Relaxed structures from a DFT study of CC(CF3)O adsorbed on Rh(211)

They can include metastable forms and reference structures, such as a clean host or a free molecule. Learned potentials proposed many of the starting structures, and made any amorphous part.

A slab (C3F3ORh72), relaxed in rev-vdW-DF2 with the first 36 atoms held:
79
Lattice="10.4379 0 0 -2.0876 10.227 0 0 0 25" pbc="T T F"
Rh 9.394 0.852 6
Rh 7.307 2.557 6
Rh 5.219 4.261 6
Rh 3.131 5.966 6
Rh 1.044 7.67 6
Rh -1.044 9.375 6
Rh 3.479 0 6.778
Rh 1.392 1.704 6.778
Rh -0.696 3.409 6.778
Rh 7.654 5.114 6.778
Rh 5.567 6.818 6.778
Rh 3.479 8.523 6.778
Rh 5.915 0.852 7.556
Rh 3.827 2.557 7.556
Rh 1.74 4.261 7.556
Rh -0.348 5.966 7.556
Rh 8.002 7.67 7.556
Rh 5.915 9.375 7.556
Rh 0 0 8.334
Rh 8.35 1.704 8.334
Rh 6.263 3.409 8.334
Rh 4.175 5.114 8.334
Rh 2.088 6.818 8.334
Rh 0 8.523 8.334
Rh 2.436 0.852 9.112
Rh 0.348 2.557 9.112
Rh 8.698 4.261 9.112
Rh 6.611 5.966 9.112
Rh 4.523 7.67 9.112
Rh 2.436 9.375 9.112
Rh 6.959 0 9.89
Rh 4.871 1.704 9.89
Rh 2.783 3.409 9.89
Rh 0.696 5.114 9.89
Rh -1.392 6.818 9.89
Rh 6.959 8.523 9.89
Rh 5.213 4.245 10.647
Rh 3.127 5.948 10.645
Rh 1.028 7.663 10.645
Rh -1.058 9.366 10.647
Rh 9.384 0.845 10.652
Rh 7.301 2.546 10.652
Rh 1.373 1.683 11.402
Rh 9.724 3.387 11.396
Rh 7.637 5.09 11.402
Rh 5.538 6.794 11.409
Rh 3.464 8.503 11.389
Rh 1.374 10.194 11.409
Rh 5.915 0.839 12.181
Rh 3.825 2.551 12.173
Rh 1.733 4.26 12.191
Rh -0.348 5.959 12.191
Rh 7.997 7.667 12.172
Rh 5.901 9.373 12.181
Rh 10.427 0.002 13.036
Rh 8.352 1.706 13.044
Rh 6.267 3.399 13.036
Rh 4.197 5.076 13.012
Rh 2.059 6.783 13.011
Rh -0.041 8.537 13.012
Rh 2.419 0.84 13.7
Rh 0.34 2.562 13.703
Rh 8.706 4.254 13.703
Rh 6.601 5.947 13.7
Rh 4.542 7.644 13.79
Rh 2.405 9.388 13.79
Rh 6.965 0.008 14.431
Rh 4.835 1.675 14.415
Rh 2.765 3.35 14.414
Rh 8.992 6.788 14.413
Rh 6.937 8.481 14.414
Rh 0.687 5.104 14.494
C 2.75 7.629 14.681
C 2.333 7.125 15.942
O 1.532 6.14 16.074
F 3.657 8.766 17.093
C 2.813 7.724 17.271
F 3.459 6.788 18.001
F 1.76 8.164 17.996

A slab (C3F3ORh72), relaxed in rev-vdW-DF2 with the first 36 atoms held:
79
Lattice="10.4379 0 0 -2.0876 10.227 0 0 0 25" pbc="T T F"
Rh 9.394 0.852 6
Rh 7.307 2.557 6
Rh 5.219 4.261 6
Rh 3.131 5.966 6
Rh 1.044 7.67 6
Rh -1.044 9.375 6
Rh 3.479 0 6.778
Rh 1.392 1.704 6.778
Rh -0.696 3.409 6.778
Rh 7.654 5.114 6.778
Rh 5.567 6.818 6.778
Rh 3.479 8.523 6.778
Rh 5.915 0.852 7.556
Rh 3.827 2.557 7.556
Rh 1.74 4.261 7.556
Rh -0.348 5.966 7.556
Rh 8.002 7.67 7.556
Rh 5.915 9.375 7.556
Rh 0 0 8.334
Rh 8.35 1.704 8.334
Rh 6.263 3.409 8.334
Rh 4.175 5.114 8.334
Rh 2.088 6.818 8.334
Rh 0 8.523 8.334
Rh 2.436 0.852 9.112
Rh 0.348 2.557 9.112
Rh 8.698 4.261 9.112
Rh 6.611 5.966 9.112
Rh 4.523 7.67 9.112
Rh 2.436 9.375 9.112
Rh 6.959 0 9.89
Rh 4.871 1.704 9.89
Rh 2.783 3.409 9.89
Rh 0.696 5.114 9.89
Rh -1.392 6.818 9.89
Rh 6.959 8.523 9.89
Rh 9.378 0.84 10.649
Rh 5.22 4.258 10.637
Rh 3.125 5.947 10.648
Rh 1.044 7.644 10.629
Rh -1.055 9.364 10.646
Rh 7.296 2.541 10.654
Rh 1.371 1.676 11.415
Rh 9.723 3.39 11.397
Rh 7.635 5.092 11.404
Rh 5.553 6.796 11.399
Rh 3.461 8.499 11.393
Rh 1.371 10.213 11.399
Rh 5.916 0.854 12.174
Rh 3.831 2.56 12.172
Rh 1.74 4.26 12.178
Rh -0.37 5.985 12.206
Rh 7.984 7.661 12.178
Rh 5.937 9.369 12.194
Rh 8.362 1.698 13.027
Rh 6.266 3.407 13.037
Rh 4.171 5.104 13.029
Rh 2.092 6.816 13.014
Rh 0.032 8.505 13.011
Rh 8.331 10.214 13.16
Rh 0.321 2.593 13.708
Rh 8.69 4.253 13.697
Rh 6.582 5.929 13.701
Rh 4.507 7.649 13.685
Rh 2.468 9.364 13.695
Rh 2.437 0.843 13.827
Rh 4.85 1.66 14.412
Rh 2.741 3.371 14.412
Rh 0.675 5.08 14.417
Rh 4.83 10.193 14.412
Rh -1.356 6.791 14.495
Rh 6.812 8.494 14.469
C -0.771 9.576 14.515
C -0.977 8.638 15.61
O 8.229 8.248 15.979
F 1.313 8.616 16.348
C 0.026 8.553 16.765
F -0.125 7.409 17.462
F -0.173 9.587 17.619

A slab (C3F3ORh72), relaxed in rev-vdW-DF2 with the first 36 atoms held:
79
Lattice="10.4379 0 0 -2.0876 10.227 0 0 0 25" pbc="T T F"
Rh 9.394 0.852 6
Rh 7.307 2.557 6
Rh 5.219 4.261 6
Rh 3.131 5.966 6
Rh 1.044 7.67 6
Rh -1.044 9.375 6
Rh 3.479 0 6.778
Rh 1.392 1.704 6.778
Rh -0.696 3.409 6.778
Rh 7.654 5.114 6.778
Rh 5.567 6.818 6.778
Rh 3.479 8.523 6.778
Rh 5.915 0.852 7.556
Rh 3.827 2.557 7.556
Rh 1.74 4.261 7.556
Rh -0.348 5.966 7.556
Rh 8.002 7.67 7.556
Rh 5.915 9.375 7.556
Rh 0 0 8.334
Rh 8.35 1.704 8.334
Rh 6.263 3.409 8.334
Rh 4.175 5.114 8.334
Rh 2.088 6.818 8.334
Rh 0 8.523 8.334
Rh 2.436 0.852 9.112
Rh 0.348 2.557 9.112
Rh 8.698 4.261 9.112
Rh 6.611 5.966 9.112
Rh 4.523 7.67 9.112
Rh 2.436 9.375 9.112
Rh 6.959 0 9.89
Rh 4.871 1.704 9.89
Rh 2.783 3.409 9.89
Rh 0.696 5.114 9.89
Rh -1.392 6.818 9.89
Rh 6.959 8.523 9.89
Rh 9.385 0.834 10.649
Rh 7.299 2.544 10.646
Rh 5.193 4.256 10.628
Rh 3.114 5.956 10.648
Rh 1.04 7.67 10.637
Rh -1.057 9.361 10.654
Rh 1.377 1.682 11.397
Rh 9.718 3.383 11.415
Rh 7.645 5.091 11.399
Rh 5.548 6.795 11.393
Rh 3.461 8.504 11.399
Rh 1.375 10.204 11.404
Rh 5.909 0.833 12.178
Rh 3.851 2.539 12.206
Rh 1.738 4.261 12.178
Rh -0.345 5.97 12.172
Rh 8.004 7.671 12.174
Rh 5.905 9.395 12.194
Rh 10.429 0.01 13.027
Rh 6.239 3.437 13.009
Rh 4.172 5.117 13.013
Rh 2.079 6.812 13.029
Rh -0.003 8.525 13.037
Rh 8.341 1.683 13.16
Rh 2.429 0.842 13.698
Rh 0.389 2.537 13.708
Rh 6.594 5.996 13.695
Rh 4.506 7.65 13.685
Rh 2.405 9.339 13.701
Rh 8.689 4.26 13.828
Rh 2.754 3.381 14.417
Rh 0.667 5.064 14.412
Rh 9.007 6.788 14.412
Rh 6.934 8.475 14.412
Rh 4.839 1.734 14.495
C 7.449 2.865 14.514
Rh 4.872 10.077 14.469
C 6.57 2.476 15.609
O 6.437 1.191 15.979
F 6.05 4.71 16.337
C 6.288 3.445 16.761
F 5.223 3.048 17.487
F 7.36 3.493 17.591

A slab (C3F3ORh72), relaxed in rev-vdW-DF2 with the first 36 atoms held:
79
Lattice="10.4379 0 0 -2.0876 10.227 0 0 0 25" pbc="T T F"
Rh 9.394 0.852 6
Rh 7.307 2.557 6
Rh 5.219 4.261 6
Rh 3.131 5.966 6
Rh 1.044 7.67 6
Rh -1.044 9.375 6
Rh 3.479 0 6.778
Rh 1.392 1.704 6.778
Rh -0.696 3.409 6.778
Rh 7.654 5.114 6.778
Rh 5.567 6.818 6.778
Rh 3.479 8.523 6.778
Rh 5.915 0.852 7.556
Rh 3.827 2.557 7.556
Rh 1.74 4.261 7.556
Rh -0.348 5.966 7.556
Rh 8.002 7.67 7.556
Rh 5.915 9.375 7.556
Rh 0 0 8.334
Rh 8.35 1.704 8.334
Rh 6.263 3.409 8.334
Rh 4.175 5.114 8.334
Rh 2.088 6.818 8.334
Rh 0 8.523 8.334
Rh 2.436 0.852 9.112
Rh 0.348 2.557 9.112
Rh 8.698 4.261 9.112
Rh 6.611 5.966 9.112
Rh 4.523 7.67 9.112
Rh 2.436 9.375 9.112
Rh 6.959 0 9.89
Rh 4.871 1.704 9.89
Rh 2.783 3.409 9.89
Rh 0.696 5.114 9.89
Rh -1.392 6.818 9.89
Rh 6.959 8.523 9.89
Rh 3.122 5.954 10.649
Rh 9.384 0.84 10.65
Rh 7.295 2.542 10.653
Rh 5.207 4.25 10.653
Rh 1.035 7.656 10.653
Rh -1.056 9.361 10.653
Rh 1.37 1.677 11.399
Rh 9.719 3.382 11.399
Rh 7.636 5.09 11.392
Rh 5.54 6.795 11.416
Rh 3.462 8.491 11.416
Rh 1.373 10.204 11.392
Rh 5.911 0.852 12.174
Rh 3.821 2.555 12.177
Rh 1.725 4.244 12.15
Rh -0.348 5.959 12.177
Rh 8.003 7.666 12.174
Rh 5.905 9.362 12.184
Rh 0.002 0.003 13.035
Rh 8.352 1.707 13.035
Rh 6.244 3.411 13.029
Rh 0.006 8.505 13.029
Rh 4.173 5.131 13.067
Rh 2.106 6.819 13.067
Rh 2.421 0.818 13.686
Rh 0.331 2.536 13.693
Rh 8.667 4.24 13.686
Rh 6.636 5.953 13.695
Rh 2.418 9.397 13.695
Rh 4.555 7.709 13.789
Rh 6.938 0.014 14.413
Rh 4.819 1.671 14.412
Rh 2.756 3.377 14.437
Rh 0.671 5.08 14.437
Rh 9.024 6.76 14.412
Rh 6.977 8.505 14.413
C 2.718 5.458 14.619
O 4.047 7.088 15.747
C 3.249 6.112 15.786
C 2.848 5.624 17.195
F 3.197 4.322 17.368
F 1.501 5.707 17.363
F 3.433 6.344 18.158

A slab (C3F3ORh72), relaxed in rev-vdW-DF2 with the first 36 atoms held:
79
Lattice="10.4379 0 0 -2.0876 10.227 0 0 0 25" pbc="T T F"
Rh 9.394 0.852 6
Rh 7.307 2.557 6
Rh 5.219 4.261 6
Rh 3.131 5.966 6
Rh 1.044 7.67 6
Rh -1.044 9.375 6
Rh 3.479 0 6.778
Rh 1.392 1.704 6.778
Rh -0.696 3.409 6.778
Rh 7.654 5.114 6.778
Rh 5.567 6.818 6.778
Rh 3.479 8.523 6.778
Rh 5.915 0.852 7.556
Rh 3.827 2.557 7.556
Rh 1.74 4.261 7.556
Rh -0.348 5.966 7.556
Rh 8.002 7.67 7.556
Rh 5.915 9.375 7.556
Rh 0 0 8.334
Rh 8.35 1.704 8.334
Rh 6.263 3.409 8.334
Rh 4.175 5.114 8.334
Rh 2.088 6.818 8.334
Rh 0 8.523 8.334
Rh 2.436 0.852 9.112
Rh 0.348 2.557 9.112
Rh 8.698 4.261 9.112
Rh 6.611 5.966 9.112
Rh 4.523 7.67 9.112
Rh 2.436 9.375 9.112
Rh 6.959 0 9.89
Rh 4.871 1.704 9.89
Rh 2.783 3.409 9.89
Rh 0.696 5.114 9.89
Rh -1.392 6.818 9.89
Rh 6.959 8.523 9.89
Rh 5.209 4.249 10.65
Rh -1.053 9.363 10.649
Rh 9.385 0.838 10.653
Rh 7.295 2.543 10.653
Rh 3.12 5.951 10.653
Rh 1.032 7.658 10.653
Rh 1.375 1.673 11.416
Rh 9.724 3.386 11.392
Rh 7.633 5.086 11.399
Rh 5.544 6.791 11.399
Rh 3.461 8.5 11.392
Rh 1.365 10.204 11.415
Rh 7.989 7.654 12.147
Rh 5.915 0.848 12.174
Rh 3.817 2.544 12.184
Rh 1.736 4.261 12.174
Rh -0.354 5.965 12.178
Rh 5.916 9.368 12.178
Rh 8.356 1.687 13.029
Rh 6.265 3.412 13.035
Rh 4.178 5.116 13.035
Rh 2.069 6.819 13.028
Rh 0.018 0 13.065
Rh -0.003 8.539 13.066
Rh 0.331 2.578 13.695
Rh 8.683 4.226 13.686
Rh 6.595 5.946 13.692
Rh 4.492 7.648 13.686
Rh 2.46 9.361 13.695
Rh 2.467 0.89 13.786
Rh 4.889 1.687 14.413
Rh 2.763 3.422 14.413
Rh 0.644 5.08 14.413
Rh 9.021 6.783 14.437
Rh 6.932 8.492 14.438
Rh 4.849 10.169 14.413
C -1.459 8.86 14.623
O 1.961 0.268 15.736
C -0.925 9.514 15.784
F 8.248 8.075 17.25
C -1.265 9.064 17.218
F -0.154 8.605 17.836
F -1.747 10.101 17.934
